Relaxed point defects in MoS2 (P63/mmc)

Each is one defect in a periodic cell, named by the atoms that it adds and removes. Nearby atoms may have rearranged, and its site needn't be the most stable one. Unless it was free, the lattice is the bulk crystal's, which may come from another functional.

One S vacancy (Mo38S75), relaxed in r2SCAN+rVV10:
113
Lattice="-11.1056 -8.2438 0 1.5865 -13.7396 0 -3.173 -5.4959 12.4342" pbc="T T T"
S -7.933 -21.069 1.542
S -9.521 -18.318 1.543
S -6.347 -18.32 1.547
S -7.935 -15.572 1.549
S -4.761 -15.572 1.549
S -1.589 -15.573 1.548
S -9.521 -12.824 1.549
S -6.348 -12.825 1.55
S -3.175 -12.825 1.548
S -0.003 -12.825 1.542
S -11.107 -10.077 1.546
S -7.934 -10.077 1.548
S -4.761 -10.076 1.548
S -1.589 -10.076 1.546
S -6.347 -7.329 1.547
S -3.175 -7.328 1.547
S -0.002 -7.328 1.547
S -4.761 -4.581 1.548
S -1.589 -4.58 1.548
Mo -9.52 -20.152 3.095
Mo -6.349 -20.152 3.101
Mo -7.935 -17.405 3.102
Mo -4.761 -17.404 3.104
Mo -9.521 -14.656 3.104
Mo -6.348 -14.656 3.105
Mo -3.174 -14.656 3.104
Mo -0.001 -14.654 3.102
Mo -11.107 -11.907 3.104
Mo -7.934 -11.907 3.104
Mo -4.76 -11.907 3.105
Mo -1.586 -11.908 3.102
Mo -9.521 -9.158 3.102
Mo -6.348 -9.159 3.104
Mo -3.174 -9.16 3.103
Mo -0.001 -9.161 3.102
Mo -4.761 -6.412 3.104
Mo -1.588 -6.412 3.103
Mo -3.174 -3.664 3.104
S -7.939 -21.065 4.655
S -9.521 -18.326 4.656
S -6.35 -18.322 4.658
S -3.175 -18.32 4.659
S -11.107 -15.575 4.659
S -7.935 -15.575 4.659
S -4.761 -15.573 4.659
S -1.586 -15.571 4.659
S -9.521 -12.824 4.659
S -6.348 -12.824 4.66
S -3.172 -12.824 4.659
S 0.003 -12.822 4.656
S -11.108 -10.074 4.658
S -7.936 -10.075 4.659
S -4.761 -10.076 4.659
S -1.586 -10.078 4.658
S -6.35 -7.328 4.659
S -3.175 -7.329 4.659
S -1.588 -4.581 4.659
S -1.579 -17.392 7.745
S -12.683 -14.663 7.745
S -9.519 -14.66 7.741
S -6.35 -14.665 7.74
S -3.165 -14.652 7.743
S -7.935 -11.893 7.739
S -4.742 -11.906 7.74
S -6.346 -9.152 7.742
S -4.767 -6.41 7.745
S -11.059 -22.827 7.772
S -6.424 -20.148 7.772
S -11.064 -17.473 7.771
S -7.97 -17.475 7.77
S -4.779 -17.414 7.755
S -11.104 -11.881 7.755
S -1.503 -11.904 7.771
S -3.149 -9.17 7.756
S -9.558 -9.087 7.77
Mo -9.515 -23.783 9.323
Mo -12.663 -18.333 9.324
Mo -6.37 -18.334 9.324
Mo -3.172 -18.317 9.298
Mo -11.095 -15.584 9.301
Mo -7.939 -15.584 9.297
Mo -4.76 -15.571 9.297
Mo -1.574 -15.556 9.3
Mo -12.688 -12.821 9.299
Mo -9.516 -12.819 9.295
Mo -6.343 -12.822 9.29
Mo -3.153 -12.823 9.299
Mo -7.937 -10.06 9.298
Mo -4.755 -10.076 9.297
Mo -6.359 -7.326 9.301
Mo -3.17 -7.328 9.299
Mo -11.055 -21.038 9.36
Mo -7.977 -21.04 9.36
Mo -9.517 -18.373 9.362
S -9.515 -14.655 10.849
S -6.349 -14.655 10.847
S -3.168 -14.654 10.849
S -7.927 -11.901 10.847
S -4.753 -11.91 10.848
S -6.345 -9.158 10.85
S -11.11 -22.876 10.883
S -7.92 -22.877 10.883
S -12.675 -20.169 10.883
S -6.358 -20.168 10.884
S -9.515 -20.15 10.923
S -11.08 -17.406 10.884
S -7.953 -17.404 10.882
S -4.76 -17.402 10.856
S -1.582 -17.396 10.852
S -12.685 -14.658 10.851
S -11.1 -11.903 10.856
S -3.169 -9.161 10.856
S -4.761 -6.41 10.852

One S vacancy (Mo38S75, charge -1, atomic moments summing to 0.9 μB), loosely relaxed in r2SCAN+rVV10:
113
Lattice="-11.1056 -8.2438 0 1.5865 -13.7396 0 -3.173 -5.4959 12.4342" pbc="T T T"
S -7.933 -21.069 1.544
S -9.521 -18.318 1.543
S -6.348 -18.32 1.547
S -7.935 -15.572 1.547
S -4.762 -15.573 1.547
S -1.588 -15.573 1.547
S -9.522 -12.823 1.549
S -6.348 -12.825 1.547
S -3.176 -12.824 1.547
S -0.003 -12.825 1.543
S -11.107 -10.076 1.547
S -7.935 -10.076 1.548
S -4.762 -10.076 1.546
S -1.589 -10.076 1.545
S -6.348 -7.329 1.548
S -3.175 -7.328 1.547
S -0.002 -7.328 1.547
S -4.761 -4.581 1.549
S -1.588 -4.58 1.548
Mo -9.52 -20.15 3.096
Mo -6.348 -20.151 3.105
Mo -7.934 -17.404 3.103
Mo -4.761 -17.404 3.105
Mo -9.52 -14.655 3.105
Mo -6.347 -14.655 3.105
Mo -3.174 -14.655 3.104
Mo 0 -14.653 3.103
Mo -11.107 -11.905 3.106
Mo -7.933 -11.906 3.105
Mo -4.76 -11.906 3.104
Mo -1.586 -11.906 3.102
Mo -9.52 -9.157 3.105
Mo -6.347 -9.159 3.105
Mo -3.173 -9.159 3.104
Mo -0.001 -9.16 3.103
Mo -4.761 -6.412 3.105
Mo -1.587 -6.411 3.105
Mo -3.174 -3.663 3.106
S -7.939 -21.065 4.661
S -9.522 -18.325 4.66
S -6.35 -18.321 4.662
S -3.175 -18.321 4.662
S -11.107 -15.574 4.661
S -7.935 -15.574 4.661
S -4.761 -15.573 4.661
S -1.587 -15.571 4.661
S -9.521 -12.824 4.662
S -6.348 -12.824 4.661
S -3.173 -12.824 4.66
S 0.002 -12.821 4.658
S -11.108 -10.074 4.662
S -7.936 -10.075 4.662
S -4.761 -10.076 4.662
S -1.587 -10.077 4.66
S -6.35 -7.328 4.662
S -3.175 -7.33 4.662
S -1.588 -4.581 4.662
S -4.774 -17.409 7.748
S -1.573 -17.384 7.739
S -12.684 -14.659 7.739
S -9.517 -14.664 7.738
S -6.349 -14.668 7.735
S -3.157 -14.646 7.735
S -11.102 -11.883 7.749
S -7.933 -11.896 7.738
S -4.744 -11.903 7.736
S -6.349 -9.149 7.745
S -4.767 -6.405 7.742
S -11.058 -22.808 7.768
S -6.417 -20.158 7.772
S -11.086 -17.465 7.75
S -7.989 -17.479 7.773
S -1.514 -11.883 7.752
S -3.158 -9.161 7.753
S -9.547 -9.094 7.766
Mo -9.513 -23.79 9.314
Mo -11.065 -20.995 9.349
Mo -12.673 -18.324 9.319
Mo -6.361 -18.329 9.312
Mo -3.168 -18.311 9.292
Mo -11.102 -15.582 9.296
Mo -7.937 -15.589 9.295
Mo -4.754 -15.569 9.29
Mo -1.569 -15.55 9.294
Mo -12.686 -12.82 9.293
Mo -9.516 -12.822 9.292
Mo -6.343 -12.826 9.286
Mo -3.156 -12.817 9.292
Mo -7.939 -10.065 9.302
Mo -4.76 -10.071 9.295
Mo -6.354 -7.318 9.305
Mo -3.173 -7.322 9.294
Mo -7.935 -21.074 9.393
Mo -9.57 -18.373 9.358
S -4.758 -17.397 10.848
S -1.577 -17.388 10.845
S -12.686 -14.653 10.846
S -9.514 -14.658 10.843
S -6.344 -14.659 10.842
S -3.161 -14.649 10.841
S -7.924 -11.909 10.844
S -4.752 -11.909 10.843
S -4.754 -6.402 10.849
S -11.102 -22.867 10.868
S -7.92 -22.913 10.896
S -12.682 -20.158 10.878
S -9.502 -20.152 10.919
S -6.329 -20.145 10.894
S -11.097 -17.394 10.886
S -7.949 -17.41 10.869
S -11.1 -11.904 10.851
S -6.342 -9.156 10.851
S -3.174 -9.153 10.852

One S vacancy (Mo18S35, charge -1, atomic moments summing to 0.9 μB), loosely relaxed in HSE06:
53
Lattice="9.5191 0 0 4.7595 8.2438 0 0 0 12.4342" pbc="T T T"
S 1.584 0.912 1.574
S 4.754 0.912 1.577
S 7.926 0.912 1.574
S 3.168 3.661 1.577
S 6.339 3.662 1.577
S 9.514 3.662 1.573
S 4.754 6.409 1.577
S 7.929 6.409 1.578
S 11.1 6.409 1.577
Mo 3.164 1.825 3.108
Mo 6.338 1.825 3.108
Mo 9.511 1.826 3.102
Mo 4.75 4.574 3.109
Mo 7.924 4.572 3.108
Mo 11.096 4.573 3.108
Mo 6.337 7.322 3.109
Mo 9.511 7.321 3.11
Mo 12.684 7.322 3.109
S 1.577 0.915 4.639
S 4.755 0.914 4.64
S 7.932 0.915 4.64
S 3.167 3.66 4.641
S 6.341 3.66 4.639
S 9.514 3.655 4.639
S 4.754 6.41 4.641
S 7.927 6.407 4.64
S 11.101 6.408 4.641
S 3.135 1.839 7.779
S 6.4 1.866 7.763
S 7.947 4.515 7.766
S 11.068 4.526 7.775
S 4.76 4.584 7.785
S 9.521 7.333 7.757
S 6.325 7.378 7.788
S 12.72 7.4 7.789
Mo 4.775 0.928 9.29
Mo 7.953 0.995 9.34
Mo 9.489 3.61 9.328
Mo 3.163 3.672 9.299
Mo 6.363 3.664 9.315
Mo 4.762 6.431 9.301
Mo 7.946 6.404 9.29
Mo 11.103 6.421 9.286
Mo 1.621 0.912 9.379
S 6.354 1.824 10.85
S 4.754 4.592 10.827
S 7.964 4.577 10.84
S 11.083 4.577 10.823
S 9.526 7.329 10.804
S 12.684 7.351 10.823
S 3.209 1.845 10.857
S 9.539 1.818 10.861
S 6.361 7.295 10.852

One S vacancy (Mo18S35, charge -2), loosely relaxed in HSE06:
53
Lattice="9.5191 0 0 4.7595 8.2438 0 0 0 12.4342" pbc="T T T"
S 1.584 0.911 1.578
S 4.757 0.912 1.581
S 7.925 0.914 1.577
S 3.17 3.664 1.582
S 6.342 3.665 1.582
S 9.515 3.664 1.58
S 4.756 6.408 1.584
S 7.929 6.41 1.583
S 11.104 6.41 1.578
Mo 3.163 1.827 3.114
Mo 6.34 1.83 3.114
Mo 9.513 1.825 3.108
Mo 4.753 4.574 3.12
Mo 7.924 4.575 3.116
Mo 11.1 4.577 3.114
Mo 6.34 7.324 3.116
Mo 9.515 7.321 3.116
Mo 12.683 7.324 3.114
S 1.58 0.917 4.649
S 4.755 0.915 4.648
S 7.93 0.916 4.646
S 6.344 3.661 4.649
S 9.517 3.657 4.647
S 7.928 6.411 4.65
S 3.164 3.659 4.652
S 4.756 6.412 4.652
S 11.105 6.41 4.65
S 3.121 1.814 7.791
S 6.381 1.883 7.751
S 7.917 4.513 7.752
S 11.061 4.506 7.796
S 4.749 4.584 7.794
S 9.537 7.324 7.769
S 6.34 7.383 7.794
S 12.734 7.422 7.806
Mo 4.784 0.924 9.301
Mo 7.945 1.064 9.325
Mo 3.173 3.645 9.311
Mo 9.44 3.588 9.32
Mo 6.345 3.668 9.326
Mo 4.791 6.425 9.31
Mo 7.953 6.395 9.296
Mo 11.12 6.415 9.297
Mo 1.639 0.884 9.421
S 4.744 4.591 10.845
S 7.961 4.575 10.846
S 11.077 4.559 10.815
S 9.542 7.317 10.809
S 12.698 7.372 10.811
S 3.219 1.829 10.869
S 6.35 1.827 10.862
S 9.547 1.815 10.867
S 6.377 7.277 10.863

One interstitial S atom (Mo18S37), loosely relaxed in r2SCAN+rVV10:
55
Lattice="9.5191 0 0 4.7595 8.2438 0 0 0 12.4342" pbc="T T T"
S 7.929 0.914 1.719
S 6.342 3.659 1.719
S 9.519 3.655 1.72
S 4.761 6.405 1.721
S 7.927 6.414 1.72
S 11.097 6.405 1.718
S 1.533 0.881 1.803
S 4.802 0.887 1.789
S 3.173 3.717 1.799
Mo 3.166 1.824 3.302
Mo 6.353 1.826 3.295
Mo 9.495 1.827 3.299
Mo 4.766 4.583 3.3
Mo 7.929 4.574 3.27
Mo 11.09 4.585 3.296
Mo 6.334 7.304 3.302
Mo 9.52 7.309 3.294
Mo 12.685 7.318 3.269
S 1.576 0.908 4.847
S 4.764 0.908 4.843
S 7.925 0.898 4.837
S 3.171 3.668 4.845
S 6.358 3.664 4.833
S 9.507 3.665 4.834
S 4.744 6.411 4.84
S 7.933 6.395 4.834
S 11.109 6.412 4.836
S 3.182 1.836 7.576
S 6.396 1.863 7.618
S 9.477 1.857 7.614
S 4.813 4.611 7.614
S 11.067 4.611 7.613
S 6.345 7.282 7.614
S 9.527 7.284 7.617
S 7.94 4.588 7.669
S 12.693 7.33 7.663
Mo 1.539 0.891 9.092
Mo 4.827 0.887 9.102
Mo 3.181 3.74 9.094
Mo 7.939 0.932 9.204
Mo 6.355 3.671 9.21
Mo 9.533 3.667 9.206
Mo 4.775 6.412 9.202
Mo 7.94 6.428 9.207
Mo 11.099 6.41 9.2
S 3.178 1.838 10.427
S 6.329 1.82 10.741
S 9.55 1.816 10.734
S 4.737 4.571 10.738
S 11.138 4.571 10.741
S 6.345 7.364 10.735
S 9.529 7.358 10.745
S 7.942 4.587 10.769
S 12.693 7.327 10.76
S 3.118 1.84 12.293

One interstitial S atom (Mo18S37), loosely relaxed in HSE06:
55
Lattice="9.5191 0 0 4.7595 8.2438 0 0 0 12.4342" pbc="T T T"
S 7.927 0.913 1.75
S 11.094 6.403 1.748
S 1.533 0.882 1.818
S 4.798 0.887 1.806
S 3.171 3.712 1.815
S 6.34 3.658 1.751
S 9.519 3.653 1.751
S 4.76 6.403 1.752
S 7.925 6.414 1.752
Mo 3.164 1.822 3.299
Mo 6.347 1.823 3.298
Mo 9.496 1.823 3.303
Mo 4.759 4.579 3.303
Mo 7.928 4.573 3.275
Mo 11.092 4.582 3.3
Mo 6.331 7.307 3.305
Mo 9.519 7.312 3.298
Mo 12.682 7.316 3.275
S 1.575 0.908 4.826
S 4.761 0.908 4.822
S 7.923 0.897 4.816
S 3.169 3.665 4.824
S 6.357 3.664 4.811
S 9.505 3.664 4.812
S 4.743 6.409 4.819
S 7.931 6.395 4.812
S 11.107 6.411 4.815
S 3.184 1.837 7.599
S 6.399 1.864 7.64
S 9.477 1.857 7.635
S 4.815 4.614 7.635
S 11.068 4.613 7.634
S 6.346 7.282 7.635
S 9.529 7.284 7.637
S 7.942 4.589 7.693
S 12.694 7.331 7.687
Mo 1.543 0.894 9.091
Mo 4.826 0.891 9.1
Mo 3.183 3.739 9.092
Mo 7.942 0.935 9.2
Mo 6.354 3.671 9.205
Mo 9.538 3.666 9.202
Mo 4.779 6.413 9.198
Mo 7.942 6.432 9.203
Mo 11.099 6.41 9.196
S 3.179 1.84 10.42
S 6.329 1.82 10.713
S 9.553 1.816 10.708
S 4.738 4.571 10.711
S 7.944 4.588 10.736
S 11.141 4.571 10.714
S 12.694 7.328 10.729
S 6.346 7.367 10.709
S 9.53 7.361 10.717
S 3.125 1.841 12.286

One interstitial S atom (Mo18S37, charge -2), relaxed in HSE06:
55
Lattice="9.5191 0 0 4.7595 8.2438 0 0 0 12.4342" pbc="T T T"
S 7.919 0.941 1.731
S 1.609 0.95 1.739
S 4.761 0.958 1.725
S 3.193 3.678 1.727
S 6.328 3.675 1.729
S 9.519 3.666 1.698
S 4.757 6.431 1.722
S 7.918 6.438 1.696
S 11.113 6.436 1.698
Mo 7.93 4.594 3.223
Mo 11.099 4.592 3.223
Mo 9.511 7.346 3.221
Mo 9.517 1.844 3.256
Mo 3.173 1.852 3.295
Mo 6.339 1.855 3.295
Mo 4.76 4.591 3.3
Mo 6.339 7.348 3.253
Mo 12.686 7.343 3.253
S 1.58 0.93 4.793
S 4.76 0.913 4.79
S 7.938 0.931 4.788
S 3.152 3.696 4.79
S 6.37 3.695 4.79
S 9.518 3.696 4.756
S 4.759 6.44 4.787
S 7.945 6.423 4.752
S 11.083 6.42 4.752
S 9.519 1.804 7.641
S 7.909 4.549 7.639
S 11.126 4.547 7.637
S 6.34 7.313 7.64
S 9.518 7.332 7.636
S 12.698 7.314 7.634
S 3.194 1.824 7.675
S 6.334 1.821 7.675
S 4.76 4.547 7.671
Mo 9.519 3.653 9.13
Mo 7.939 6.389 9.132
Mo 11.106 6.392 9.131
Mo 1.593 0.901 9.175
Mo 4.767 0.898 9.206
Mo 7.939 0.896 9.175
Mo 6.348 3.649 9.204
Mo 3.179 3.652 9.204
Mo 4.761 6.4 9.171
S 3.166 1.807 10.729
S 6.359 1.805 10.731
S 9.521 1.816 10.703
S 4.759 4.578 10.729
S 7.95 4.57 10.699
S 11.086 4.568 10.7
S 6.359 7.302 10.696
S 9.518 7.286 10.702
S 12.67 7.294 10.689
S 4.756 8.236 12.433

One interstitial S atom (Mo18S37, charge -1, atomic moments summing to 0.8 μB), loosely relaxed in HSE06:
55
Lattice="9.5191 0 0 4.7595 8.2438 0 0 0 12.4342" pbc="T T T"
S 1.657 1.133 1.749
S 4.785 1.108 1.713
S 7.921 1.129 1.737
S 3.213 3.828 1.701
S 6.355 3.828 1.698
S 9.541 3.818 1.684
S 4.779 6.646 1.682
S 7.946 6.591 1.678
S 11.133 6.589 1.679
Mo 9.541 2.004 3.249
Mo 7.949 4.748 3.204
Mo 11.125 4.746 3.204
Mo 4.785 4.757 3.243
Mo 6.375 7.516 3.231
Mo 9.535 7.491 3.207
Mo 12.697 7.515 3.23
Mo 3.209 2.015 3.279
Mo 6.353 2.018 3.277
S 9.541 3.853 4.741
S 4.782 6.6 4.745
S 7.964 6.572 4.735
S 11.113 6.57 4.734
S 1.614 1.089 4.781
S 4.785 1.056 4.779
S 7.953 1.09 4.777
S 3.193 3.865 4.763
S 6.372 3.861 4.763
S 9.493 7.188 7.648
S 12.664 7.155 7.646
S 9.496 1.643 7.682
S 3.165 1.674 7.693
S 6.314 1.672 7.692
S 4.737 4.391 7.687
S 7.905 4.383 7.665
S 11.085 4.378 7.665
S 6.325 7.153 7.651
Mo 11.069 6.228 9.149
Mo 1.581 0.729 9.198
Mo 7.903 0.727 9.196
Mo 4.743 0.752 9.221
Mo 3.153 3.498 9.224
Mo 6.328 3.496 9.224
Mo 9.493 3.487 9.184
Mo 4.737 6.24 9.179
Mo 7.925 6.226 9.151
S 9.499 1.595 10.747
S 3.145 1.655 10.748
S 6.332 1.653 10.749
S 4.737 4.425 10.744
S 7.923 4.416 10.73
S 11.065 4.416 10.727
S 6.357 7.115 10.69
S 9.493 7.136 10.714
S 12.622 7.11 10.679
S 9.519 0.004 12.428

One Mo vacancy (Mo17S36), loosely relaxed in r2SCAN+rVV10:
53
Lattice="9.5191 0 0 4.7595 8.2438 0 0 0 12.4342" pbc="T T T"
S 1.645 0.903 1.518
S 7.923 6.444 1.536
S 4.828 0.912 1.563
S 8.06 0.899 1.638
S 3.121 3.641 1.559
S 6.379 3.619 1.587
S 9.464 3.741 1.553
S 4.777 6.386 1.553
S 11.087 6.396 1.556
Mo 3.142 1.761 3.042
Mo 4.746 4.542 3.106
Mo 7.953 4.617 3.088
Mo 11.044 4.596 3.139
Mo 6.364 7.303 3.138
Mo 9.521 7.334 3.105
Mo 12.682 7.333 3.057
Mo 6.376 1.783 3.182
S 1.53 0.841 4.604
S 3.117 3.612 4.633
S 4.738 6.396 4.641
S 4.707 0.906 4.653
S 7.918 0.941 4.682
S 6.37 3.664 4.667
S 9.535 3.774 4.691
S 7.95 6.406 4.673
S 11.126 6.458 4.653
S 3.169 1.838 7.769
S 6.345 1.836 7.764
S 9.517 1.841 7.768
S 4.755 4.587 7.769
S 7.931 4.588 7.769
S 11.102 4.589 7.766
S 6.342 7.335 7.767
S 9.516 7.336 7.769
S 12.691 7.336 7.77
Mo 1.587 0.928 9.323
Mo 4.761 0.928 9.322
Mo 7.934 0.927 9.321
Mo 3.172 3.674 9.323
Mo 6.347 3.673 9.32
Mo 9.52 3.677 9.322
Mo 4.759 6.423 9.325
Mo 7.932 6.423 9.323
Mo 11.108 6.424 9.323
S 3.171 1.839 10.879
S 6.346 1.838 10.876
S 9.516 1.841 10.876
S 4.756 4.585 10.876
S 7.928 4.588 10.877
S 11.102 4.589 10.876
S 6.343 7.336 10.875
S 9.517 7.336 10.876
S 12.688 7.339 10.882

One Mo vacancy (Mo17S36, charge +2), relaxed in r2SCAN+rVV10:
53
Lattice="9.5191 0 0 4.7595 8.2438 0 0 0 12.4342" pbc="T T T"
S 1.617 0.81 1.529
S 4.764 0.909 1.537
S 6.338 3.67 1.549
S 4.745 6.374 1.515
S 7.974 6.378 1.54
S 11.1 6.411 1.542
S 3.102 3.633 1.575
S 9.488 3.738 1.586
S 8.264 1.12 2.052
Mo 6.356 7.289 3.048
Mo 3.151 1.763 3.105
Mo 6.261 1.893 3.106
Mo 4.736 4.56 3.103
Mo 7.917 4.617 3.147
Mo 11.031 4.592 3.114
Mo 12.703 7.21 3.091
Mo 9.541 7.347 3.103
S 8.288 1.091 4.139
S 1.608 0.876 4.602
S 3.113 3.628 4.639
S 4.762 0.921 4.663
S 6.321 3.664 4.683
S 9.444 3.769 4.691
S 4.76 6.392 4.655
S 11.1 6.429 4.67
S 7.914 6.478 4.664
S 3.157 1.823 7.78
S 6.332 1.825 7.78
S 9.503 1.825 7.776
S 4.744 4.575 7.782
S 7.919 4.575 7.779
S 11.086 4.572 7.78
S 6.33 7.321 7.782
S 9.505 7.322 7.782
S 12.681 7.321 7.779
Mo 1.574 0.914 9.331
Mo 4.75 0.915 9.331
Mo 7.926 0.917 9.329
Mo 3.162 3.662 9.329
Mo 6.338 3.665 9.326
Mo 9.507 3.661 9.327
Mo 4.752 6.411 9.333
Mo 7.923 6.411 9.33
Mo 11.097 6.411 9.329
S 3.154 1.823 10.877
S 6.333 1.829 10.879
S 9.502 1.826 10.882
S 4.746 4.572 10.875
S 7.916 4.574 10.876
S 11.089 4.574 10.877
S 6.332 7.324 10.879
S 9.505 7.322 10.876
S 12.677 7.323 10.877

One Mo vacancy (Mo17S36, charge -1, atomic moments summing to 2.6 μB), loosely relaxed in r2SCAN+rVV10:
53
Lattice="9.5191 0 0 4.7595 8.2438 0 0 0 12.4342" pbc="T T T"
S 1.612 0.844 1.539
S 4.755 0.905 1.514
S 4.758 6.397 1.539
S 11.083 6.416 1.517
S 3.114 3.636 1.577
S 6.352 3.673 1.565
S 9.505 3.7 1.579
S 7.965 6.393 1.558
S 8.233 1.102 2.059
Mo 3.176 1.771 3.109
Mo 6.228 1.856 3.11
Mo 4.742 4.566 3.106
Mo 7.942 4.613 3.14
Mo 11.052 4.612 3.107
Mo 12.651 7.209 3.101
Mo 6.378 7.317 3.069
Mo 9.535 7.343 3.107
S 8.248 1.078 4.154
S 1.597 0.896 4.625
S 3.118 3.634 4.638
S 4.771 6.407 4.645
S 4.749 0.903 4.699
S 6.338 3.669 4.672
S 9.472 3.735 4.68
S 11.089 6.423 4.697
S 7.928 6.455 4.654
S 3.158 1.826 7.768
S 6.334 1.826 7.769
S 9.503 1.826 7.766
S 4.745 4.575 7.769
S 7.919 4.576 7.767
S 11.09 4.574 7.768
S 6.331 7.324 7.77
S 9.505 7.323 7.772
S 12.68 7.324 7.769
Mo 1.574 0.914 9.326
Mo 4.748 0.916 9.325
Mo 7.924 0.915 9.325
Mo 3.161 3.661 9.325
Mo 6.336 3.663 9.323
Mo 9.508 3.661 9.324
Mo 4.75 6.41 9.326
Mo 7.921 6.41 9.325
Mo 11.096 6.409 9.325
S 3.157 1.826 10.882
S 6.334 1.828 10.881
S 9.503 1.826 10.883
S 4.745 4.573 10.881
S 7.919 4.574 10.88
S 11.09 4.574 10.881
S 6.333 7.323 10.883
S 9.505 7.323 10.878
S 12.678 7.325 10.881

One Mo vacancy (Mo17S36, charge +1, atomic moments summing to 0.8 μB), relaxed in r2SCAN+rVV10:
53
Lattice="9.5191 0 0 4.7595 8.2438 0 0 0 12.4342" pbc="T T T"
S 6.325 3.668 1.549
S 4.743 6.378 1.53
S 11.093 6.413 1.55
S 1.595 0.829 1.558
S 4.752 0.912 1.551
S 3.102 3.632 1.579
S 9.47 3.734 1.573
S 7.949 6.396 1.552
S 8.267 1.117 2.071
Mo 3.134 1.765 3.112
Mo 6.257 1.897 3.115
Mo 4.728 4.559 3.109
Mo 7.916 4.603 3.134
Mo 11.022 4.584 3.11
Mo 12.701 7.209 3.103
Mo 6.345 7.299 3.082
Mo 9.53 7.341 3.109
S 8.278 1.098 4.149
S 1.601 0.857 4.636
S 3.105 3.631 4.641
S 4.75 0.917 4.667
S 6.315 3.667 4.685
S 9.448 3.742 4.674
S 4.749 6.385 4.672
S 7.919 6.448 4.667
S 11.092 6.418 4.67
S 3.157 1.825 7.774
S 6.331 1.826 7.774
S 9.501 1.826 7.771
S 4.742 4.575 7.776
S 7.918 4.576 7.774
S 11.086 4.574 7.773
S 6.329 7.323 7.776
S 9.504 7.324 7.776
S 12.679 7.324 7.773
Mo 1.573 0.915 9.328
Mo 4.748 0.916 9.327
Mo 7.923 0.917 9.326
Mo 3.159 3.662 9.326
Mo 6.335 3.664 9.324
Mo 9.506 3.662 9.325
Mo 4.749 6.411 9.329
Mo 7.921 6.412 9.327
Mo 11.095 6.411 9.326
S 3.154 1.824 10.879
S 6.332 1.828 10.88
S 9.501 1.827 10.882
S 4.743 4.573 10.876
S 7.916 4.575 10.876
S 11.088 4.576 10.878
S 6.331 7.324 10.879
S 9.504 7.323 10.877
S 12.676 7.325 10.878

One Mo vacancy (Mo37S76, charge -2, atomic moments summing to 1.7 μB), relaxed in r2SCAN+rVV10:
113
Lattice="-11.1056 -8.2438 0 1.5865 -13.7396 0 -3.173 -5.4959 12.4342" pbc="T T T"
S -4.796 -15.605 1.545
S -9.536 -12.786 1.543
S -6.351 -12.829 1.544
S -7.895 -10.096 1.548
S -4.725 -10.091 1.546
S -6.307 -7.356 1.548
S -7.859 -21.111 1.55
S -6.411 -18.357 1.567
S -9.534 -18.242 1.556
S -1.633 -15.594 1.553
S -7.949 -15.532 1.553
S -3.202 -12.851 1.553
S -0.056 -12.859 1.561
S -1.541 -10.106 1.571
S -11.115 -10.018 1.566
S -3.154 -7.339 1.553
S -0.011 -7.279 1.553
S -4.789 -4.599 1.552
S -1.6 -4.552 1.552
Mo -6.333 -20.224 3.1
Mo -7.994 -17.364 3.107
Mo -4.799 -17.431 3.106
Mo -3.217 -14.684 3.106
Mo -9.532 -14.608 3.106
Mo -6.352 -14.65 3.104
Mo -0.064 -14.634 3.102
Mo -1.604 -11.967 3.114
Mo -11.118 -11.871 3.104
Mo -7.928 -11.915 3.103
Mo -4.772 -11.917 3.104
Mo -6.306 -9.183 3.104
Mo -3.144 -9.175 3.108
Mo -9.46 -9.148 3.103
Mo 0.032 -9.109 3.107
Mo -4.743 -6.429 3.107
Mo -1.593 -6.383 3.108
Mo -3.204 -3.676 3.106
S -7.876 -21.111 4.643
S -6.411 -18.36 4.642
S -1.543 -10.104 4.648
S -11.115 -10.017 4.639
S -3.204 -18.338 4.661
S -9.528 -18.244 4.655
S -4.797 -15.604 4.665
S -1.632 -15.592 4.658
S -11.115 -15.523 4.663
S -7.946 -15.531 4.658
S -3.21 -12.854 4.661
S -0.075 -12.861 4.667
S -9.535 -12.784 4.664
S -6.352 -12.828 4.662
S -7.896 -10.097 4.657
S -4.727 -10.093 4.665
S -6.313 -7.356 4.66
S -3.156 -7.34 4.664
S -1.599 -4.551 4.661
S -11.105 -22.899 7.765
S -9.518 -20.151 7.763
S -6.345 -20.152 7.765
S -11.104 -17.402 7.764
S -7.932 -17.404 7.763
S -4.758 -17.405 7.768
S -1.584 -17.403 7.772
S -12.691 -14.654 7.77
S -9.518 -14.655 7.768
S -6.344 -14.656 7.768
S -3.17 -14.656 7.768
S -11.106 -11.906 7.77
S -7.932 -11.907 7.769
S -4.758 -11.908 7.768
S -1.585 -11.908 7.765
S -9.519 -9.158 7.764
S -6.345 -9.158 7.767
S -3.17 -9.159 7.768
S -4.758 -6.41 7.77
Mo -9.519 -23.815 9.325
Mo -11.105 -21.069 9.321
Mo -7.932 -21.069 9.321
Mo -12.69 -18.321 9.324
Mo -9.519 -18.32 9.32
Mo -6.345 -18.32 9.324
Mo -3.172 -18.32 9.328
Mo -11.105 -15.572 9.325
Mo -7.931 -15.573 9.324
Mo -4.757 -15.573 9.324
Mo -1.585 -15.571 9.327
Mo -12.691 -12.824 9.329
Mo -9.519 -12.823 9.325
Mo -6.345 -12.825 9.325
Mo -3.171 -12.825 9.324
Mo -7.933 -10.075 9.324
Mo -4.759 -10.076 9.324
Mo -6.345 -7.328 9.325
Mo -3.172 -7.327 9.325
S -11.105 -22.898 10.884
S -7.933 -22.899 10.88
S -12.69 -20.152 10.88
S -9.518 -20.151 10.877
S -6.345 -20.151 10.88
S -11.104 -17.404 10.879
S -7.931 -17.404 10.879
S -4.757 -17.404 10.884
S -1.585 -17.403 10.886
S -12.69 -14.655 10.885
S -9.517 -14.655 10.881
S -6.343 -14.657 10.881
S -3.171 -14.655 10.885
S -11.105 -11.907 10.885
S -7.931 -11.906 10.881
S -4.758 -11.907 10.88
S -6.345 -9.159 10.88
S -3.172 -9.159 10.881
S -4.759 -6.41 10.886
